Relaxed point defects in CuInGeSe4 (I-4)

Each is one defect in a periodic cell, named by the atoms that it adds and removes. Nearby atoms may have rearranged, and its site needn't be the most stable one. Unless it was free, the lattice is the bulk crystal's, which may come from another functional.

One Se vacancy (Cu9Ge9In9Se35), relaxed in r2SCAN:
62
Lattice="0 0 11.3158 8.3344 8.3344 -5.6579 -8.3344 8.3344 5.6579" pbc="T T T"
Se 6.81 7.089 -4.239
Se 4.318 7.154 -1.394
Se 7.031 9.496 -1.108
Ge 2.725 2.757 -0.064
Cu -0.019 5.552 0.017
Cu 5.557 5.56 -0.029
Ge 2.784 8.341 0.012
Cu 0.002 11.105 0.012
Cu 0.027 16.64 -0.006
Se 3.97 4.277 1.317
Se -1.548 4.265 1.42
Se 1.562 6.81 1.39
Se -1.564 9.853 1.401
Se 3.988 9.851 1.425
Se 1.551 12.399 1.381
In -0.003 8.326 2.826
In 5.56 8.3 2.821
In -0.026 2.702 2.889
In 0.02 13.906 2.886
Se -4.257 9.818 4.091
Se 1.488 4.373 4.236
Se -1.531 6.76 4.248
Se -4.016 4.298 4.286
Se 4.049 6.764 4.291
Se 1.514 9.885 4.27
Se -1.527 12.308 4.256
Se 4.053 12.31 4.272
Cu 3.133 3.138 5.371
Cu -2.9 8.363 5.524
Ge -5.563 5.567 5.617
Cu -2.739 2.748 5.696
Ge -0.006 5.583 5.675
Cu 2.797 8.345 5.666
Ge -0.017 11.094 5.657
Se -4.337 7.068 7.021
Se -6.781 9.587 7.045
Se -1.337 9.578 6.969
Se -1.177 4.035 7.076
Se 1.214 7.11 7.054
Se 4.378 9.579 7.054
Se 1.218 12.589 7.063
Se -1.238 15.09 7.083
In -2.784 5.549 8.484
In 2.768 5.603 8.508
In -2.816 11.13 8.463
In 2.804 11.087 8.491
Se -1.242 1.522 9.913
Se 1.215 4.019 9.887
Se -1.292 7.116 9.948
Se 1.262 9.549 9.931
Se -4.342 9.567 9.941
Se -1.265 12.642 9.925
Se 1.212 15.083 9.882
Se -6.785 7.083 9.999
Ge -2.749 2.767 11.309
Cu -5.52 5.523 11.347
Ge -2.805 8.332 11.345
Ge -2.732 13.916 11.331
Ge -8.031 8.317 11.686
Se -4.061 6.869 12.759
Se -3.937 12.42 12.778
In -5.949 8.414 13.818
